Relaxed structures from a DFT study of gaseous MoCl2(OEt); name: dichloro(ethoxo)molybdenum

They can include metastable forms and fragments. An ion may have rearranged or come apart. Learned potentials proposed many of the starting structures.

The neutral form of MoCl2(OEt) (2 C, 2 Cl, 5 H, 1 Mo and 1 O atoms, quartet), relaxed in ωB97X-D3(BJ):
11
pbc="F F F"
Mo -1.129 -0.527 -1.529
Cl 0.14 -0.35 -3.405
Cl -2.229 -2.43 -0.958
C 0.932 -0.159 0.78
C -0.069 0.984 0.748
O -1.037 0.833 -0.292
H 1.65 -0.004 1.589
H 1.493 -0.218 -0.158
H 0.43 -1.116 0.956
H -0.617 1.048 1.691
H 0.437 1.939 0.58

The cation of MoCl2(OEt) (2 C, 2 Cl, 5 H, 1 Mo and 1 O atoms, charge +1, triplet), relaxed in ωB97X-D3(BJ):
11
pbc="F F F"
Mo 0.505 0.182 -2.194
Cl 0.763 2.327 -2.55
Cl 0.745 -1.053 -3.986
C -0.344 0.454 1.545
C -0.187 -0.822 0.76
O 0.134 -0.509 -0.647
H -0.579 0.189 2.578
H 0.58 1.035 1.547
H -1.163 1.061 1.157
H 0.644 -1.445 1.09
H -1.098 -1.419 0.7

The anion of MoCl2(OEt) (2 C, 2 Cl, 5 H, 1 Mo and 1 O atoms, charge -1, quintet), relaxed in ωB97X-D3(BJ):
11
pbc="F F F"
Mo -0.919 -0.296 -2.051
Cl -0.582 0.381 -4.345
Cl -1.893 -1.912 -0.533
C 0.975 -0.271 1.09
C -0.125 0.712 0.698
O -0.184 0.913 -0.682
H 1.039 -0.375 2.181
H 1.942 0.075 0.712
H 0.76 -1.253 0.662
H -1.085 0.342 1.087
H 0.072 1.684 1.181
